Relaxed structures: P43212 Cu2S(101) on Amm2 BaTiO3(100)

1 cell of Cu2S(101) on 3 of BaTiO3(100), with [010] along [011]; the film is strained by +2.0% and +1.1% in the plane and −2.4% along its normal. The learned potential PET-MAD placed the film on the substrate, for up to three pairs of terminations. DFT then relaxed up to 6 Å on each side of the interface, with the rest of the substrate held and the rest of the film rigid, and the same atoms of each slab alone.

The interface (15 Ba, 48 Cu, 45 O, 24 S and 15 Ti atoms), relaxed in r2SCAN+rVV10:
147
Lattice="4.0134 0 0 0.0317 12.0401 0 0 0 56" pbc="T T F"
O 2.101 0.146 7.265
O 0.157 2.097 7.264
O 2.112 4.159 7.265
O 0.167 6.111 7.264
O 2.122 8.173 7.265
O 0.178 10.124 7.264
Ti 1.956 1.95 7.385
Ti 1.967 5.963 7.385
Ti 1.977 9.977 7.385
Ba 0.008 0.006 9.182
Ba 0.019 4.019 9.182
Ba 0.029 8.033 9.182
O 2.075 2.068 9.264
O 2.085 6.081 9.264
O 2.096 10.095 9.264
O 2.066 0.1 11.251
Ti 1.951 1.947 11.266
O 0.108 2.064 11.25
O 2.077 4.114 11.251
Ti 1.962 5.961 11.266
O 0.118 6.078 11.25
O 2.088 8.127 11.251
Ti 1.972 9.974 11.266
O 0.129 10.091 11.25
Ba 0.005 0.005 13.231
O 2.067 2.062 13.231
Ba 0.016 4.019 13.231
O 2.078 6.075 13.231
Ba 0.026 8.032 13.231
O 2.088 10.088 13.231
O 2.055 0.081 15.217
Ti 1.97 1.965 15.217
O 0.087 2.055 15.217
O 2.066 4.095 15.217
Ti 1.981 5.979 15.217
O 0.097 6.069 15.217
O 2.077 8.108 15.217
Ti 1.992 9.992 15.217
O 0.108 10.082 15.217
Ba 0.005 0.005 17.203
O 2.067 2.062 17.203
Ba 0.016 4.019 17.203
O 2.078 6.075 17.203
Ba 0.026 8.032 17.203
O 2.088 10.088 17.203
O 2.055 0.081 19.189
Ti 1.97 1.965 19.189
O 0.087 2.055 19.189
O 2.066 4.095 19.189
Ti 1.981 5.979 19.189
O 0.097 6.069 19.189
O 2.077 8.108 19.189
Ti 1.992 9.992 19.189
O 0.108 10.082 19.189
O 2.063 2.054 21.149
O 2.075 6.08 21.15
Ba 0.005 0.039 21.163
Ba 0.018 4.01 21.151
Ba 0.027 8.01 21.159
O 2.087 10.09 21.192
Ti 1.987 10.022 23.147
O 2.053 0.065 23.195
Ti 1.981 1.99 23.223
O 0.069 2.053 23.191
O 2.061 4.065 23.17
Ti 2 5.947 23.196
O 0.077 6.029 23.159
O 2.069 8.118 23.187
O 0.108 10.086 23.197
Ba 0.024 7.956 25.024
Ba 4.011 0.056 25.117
O 2.059 2.087 25.085
Ba 4.022 4.01 25.149
O 2.072 6.051 25.064
O 2.112 10.133 25.137
Cu 1.989 9.854 26.979
S 4.018 9.373 27.953
S 2.433 0.693 28.584
Cu 0.66 11.389 28.638
Cu 0.589 1.926 28.785
Cu 1.731 8.408 28.951
S 3.998 4.03 29.176
Cu 1.973 4.913 29.738
Cu 2.621 2.361 30.283
Cu 3.76 9.196 30.265
S 2.59 7.075 30.435
Cu 2.514 11.467 30.524
Cu 0.623 6.539 31.32
Cu 0.366 3.866 31.464
S 0.487 10.856 31.573
Cu 1.769 8.841 31.783
Cu 3.775 1.012 32.165
S 1.786 2.125 32.359
S 0.106 5.393 33.231
Cu 2.13 6.472 33.516
Cu 3.467 10.48 33.597
Cu 2.799 3.61 33.727
Cu 2.089 0.675 34.148
S 2.13 8.694 34.067
Cu 0.111 8.043 34.989
S 0.095 0.055 35.077
Cu 0.801 5.141 35.425
Cu 0.125 2.281 35.633
Cu 1.435 10.29 35.552
S 2.115 3.355 35.925
S 0.11 6.754 36.879
Cu 2.133 7.833 37.164
Cu 3.47 11.841 37.245
Cu 2.803 4.971 37.375
S 2.133 10.055 37.715
Cu 2.092 2.036 37.796
Cu 0.115 9.404 38.637
S 0.098 1.415 38.725
Cu 0.805 6.502 39.073
Cu 1.439 11.65 39.2
Cu 0.129 3.642 39.281
S 2.119 4.716 39.573
S 0.113 8.115 40.527
Cu 2.137 9.193 40.812
Cu 3.442 1.162 40.893
Cu 2.807 6.332 41.023
Cu 2.096 3.397 41.444
S 2.137 11.416 41.363
Cu 0.118 10.764 42.286
S 0.102 2.776 42.373
Cu 0.808 7.863 42.721
Cu 1.411 0.971 42.848
Cu 0.132 5.003 42.929
S 2.122 6.077 43.221
S 3.819 9.394 44.073
Cu 1.795 10.567 44.268
Cu 3.777 2.605 44.685
S 2.414 0.694 44.933
Cu 2.441 7.615 44.916
Cu 2.716 4.95 45.133
Cu 0.407 0.01 45.963
S 0.673 4.367 45.974
Cu 0.683 9.132 46.117
Cu 1.644 2.237 46.416
Cu 0.089 6.561 46.651
S 2.106 7.448 47.154
Cu 3.576 3.309 47.476
Cu 2.623 9.55 47.603
Cu 2.454 -0.001 47.698
S 0.461 10.756 47.897
Cu 0.451 1.178 48.492
S 2.452 2.081 48.863

The strained slab of P43212 Cu2S(101) alone (48 Cu and 24 S atoms), relaxed in r2SCAN+rVV10:
72
Lattice="4.0134 0 0 0.0317 12.0401 0 0 0 34.56" pbc="T T F"
S 0.416 9.441 6.629
Cu 2.433 10.324 7.032
S 2.374 0.787 7.586
Cu 0.414 11.483 7.846
Cu 0.507 1.955 7.9
Cu 1.517 8.228 8.037
S 3.984 4.062 8.353
Cu 1.966 4.934 8.874
Cu 3.571 9.285 9.14
Cu 2.577 2.363 9.393
S 2.58 7.137 9.539
Cu 2.379 11.545 9.534
Cu 0.613 6.537 10.385
Cu 0.325 3.882 10.597
S 0.372 10.839 10.579
Cu 1.644 8.887 10.827
Cu 3.708 0.969 11.249
S 1.722 2.119 11.449
S 0.036 5.428 12.302
Cu 2.06 6.507 12.587
Cu 3.397 10.515 12.669
Cu 2.729 3.645 12.799
S 2.06 8.729 13.138
Cu 2.019 0.71 13.22
S 0.025 0.09 14.149
Cu 0.041 8.078 14.061
Cu 0.731 5.176 14.497
Cu 1.365 10.325 14.623
Cu 0.055 2.316 14.704
S 2.045 3.39 14.996
S 0.04 6.789 15.95
Cu 2.063 7.868 16.235
Cu 3.4 11.876 16.317
Cu 2.733 5.006 16.447
S 2.063 10.09 16.787
Cu 2.022 2.071 16.868
Cu 0.045 9.439 17.709
S 0.028 1.45 17.797
Cu 0.735 6.537 18.145
Cu 1.369 11.685 18.272
Cu 0.058 3.677 18.352
S 2.049 4.751 18.645
S 0.043 8.15 19.599
Cu 2.067 9.229 19.884
Cu 3.372 1.197 19.965
Cu 2.737 6.367 20.095
S 2.067 11.451 20.435
Cu 2.026 3.432 20.516
S 0.032 2.811 21.445
Cu 0.048 10.8 21.357
Cu 0.738 7.898 21.793
Cu 1.341 1.006 21.92
Cu 0.062 5.038 22.001
S 2.052 6.112 22.293
S 3.749 9.429 23.145
Cu 1.725 10.602 23.34
Cu 3.707 2.64 23.756
S 2.344 0.729 24.004
Cu 2.371 7.65 23.987
Cu 2.646 4.985 24.204
Cu 0.337 0.045 25.035
S 0.603 4.402 25.046
Cu 0.613 9.167 25.189
Cu 1.574 2.272 25.487
Cu 0.019 6.596 25.722
S 2.036 7.483 26.226
Cu 3.506 3.344 26.547
Cu 2.553 9.585 26.674
Cu 2.384 0.034 26.77
S 0.391 10.791 26.968
Cu 0.381 1.213 27.564
S 2.382 2.116 27.934

The interface (15 Ba, 48 Cu, 45 O, 24 S and 15 Ti atoms), relaxed in r2SCAN+rVV10:
147
Lattice="4.0134 0 0 0.0317 12.0401 0 0 0 53.76" pbc="T T F"
O 2.067 2.065 6.565
Ba 0.015 4.011 6.612
O 2.078 6.078 6.565
Ba 0.026 8.024 6.612
O 2.089 10.091 6.565
Ba 0.036 12.038 6.612
O 2.048 0.068 8.471
O 0.071 2.046 8.471
Ti 1.984 1.973 8.457
O 2.058 4.082 8.471
Ti 1.995 5.987 8.457
O 0.082 6.06 8.471
O 2.069 8.095 8.471
Ti 2.005 10 8.457
O 0.092 10.073 8.471
Ba 0.006 0.003 10.508
O 2.067 2.062 10.499
Ba 0.017 4.017 10.508
O 2.077 6.075 10.499
Ba 0.027 8.03 10.508
O 2.088 10.089 10.499
O 2.055 0.081 12.47
Ti 1.97 1.965 12.47
O 0.087 2.055 12.47
O 2.066 4.095 12.47
Ti 1.981 5.979 12.47
O 0.097 6.069 12.47
O 2.077 8.108 12.47
Ti 1.992 9.992 12.47
O 0.108 10.082 12.47
Ba 0.005 0.005 14.455
O 2.067 2.062 14.455
Ba 0.016 4.019 14.455
O 2.078 6.075 14.455
Ba 0.026 8.032 14.455
O 2.088 10.088 14.455
O 2.055 0.081 16.441
Ti 1.97 1.965 16.441
O 0.087 2.055 16.441
O 2.066 4.095 16.441
Ti 1.981 5.979 16.441
O 0.097 6.069 16.441
O 2.077 8.108 16.441
Ti 1.992 9.992 16.441
O 0.108 10.082 16.441
Ba 0.005 0.005 18.427
O 2.067 2.062 18.427
Ba 0.016 4.019 18.427
O 2.078 6.075 18.427
Ba 0.026 8.032 18.427
O 2.088 10.088 18.427
O 2.065 0.111 20.401
Ti 1.955 1.954 20.402
O 0.098 2.058 20.439
O 2.075 4.075 20.406
Ti 1.973 5.93 20.404
O 0.108 6.036 20.401
O 2.078 8.12 20.41
Ti 1.975 9.989 20.383
O 0.118 10.093 20.397
O 2.087 10.193 22.345
O 2.074 5.993 22.398
Ba 0.041 7.98 22.355
Ba 0.003 0.029 22.492
O 2.06 2.047 22.482
Ba 0.015 3.991 22.484
O 2.083 8.135 24.031
Ti 2.017 9.915 24.203
Ti 2.01 5.925 24.343
O 0.102 9.946 24.323
Ti 1.909 1.996 24.398
O 2.088 4.108 24.446
O 0.102 6.031 24.426
O 2.08 0.071 24.455
O 0.134 2.064 24.46
Cu 4.027 8.668 26.019
Cu 2.356 12.001 26.39
Cu 0.079 6.063 26.457
S 2.134 7.289 26.616
Cu 2.01 9.584 27.176
S 4.026 10.719 27.33
S 1.938 1.924 27.485
Cu 3.923 2.821 28.057
S 0.104 5.039 28.534
Cu 0.67 0.433 28.674
Cu 1.451 6.878 28.735
Cu 0.183 9.252 29.097
Cu 2.134 4.438 29.531
Cu 2.343 1.873 29.871
S 2.178 8.619 29.954
Cu 3.48 6.513 30.189
Cu 1.646 10.918 30.556
S 3.625 0.045 30.66
S 1.818 3.361 31.58
Cu 3.841 4.44 31.865
Cu 1.165 8.449 31.947
Cu 0.498 1.579 32.076
S 3.841 6.662 32.416
Cu 3.832 10.683 32.498
Cu 1.823 6.011 33.339
S 1.838 10.063 33.426
Cu 2.513 3.11 33.775
Cu 3.147 8.258 33.901
Cu 1.837 0.249 33.982
S 3.827 1.323 34.274
S 1.821 4.722 35.228
Cu 3.845 5.801 35.513
Cu 1.169 9.81 35.595
Cu 0.501 2.94 35.724
Cu 3.804 0.004 36.146
S 3.845 8.023 36.064
Cu 1.827 7.372 36.987
S 1.842 11.424 37.075
Cu 2.517 4.471 37.423
Cu 3.15 9.619 37.55
Cu 1.84 1.61 37.63
S 3.831 2.684 37.923
S 1.825 6.083 38.876
Cu 3.849 7.162 39.161
Cu 1.172 11.17 39.243
Cu 0.505 4.301 39.373
S 3.849 9.384 39.712
Cu 3.808 1.365 39.794
Cu 1.83 8.733 40.635
S 1.814 0.745 40.723
Cu 2.52 5.832 41.071
Cu 3.154 10.98 41.198
Cu 1.844 2.971 41.279
S 3.834 4.045 41.571
S 1.517 7.363 42.423
Cu 3.507 8.536 42.618
Cu 1.475 0.574 43.034
Cu 0.139 5.584 43.265
S 0.144 10.703 43.282
Cu 0.415 2.918 43.482
S 2.385 2.335 44.323
Cu 2.151 10.019 44.313
Cu 2.395 7.101 44.467
Cu 3.355 0.205 44.765
Cu 1.8 4.53 45
S 3.818 5.416 45.504
Cu 1.274 1.277 45.825
Cu 0.321 7.519 45.952
Cu 0.184 10.007 46.048
S 2.173 8.724 46.246
Cu 2.194 11.187 46.842
S 0.15 0.049 47.212
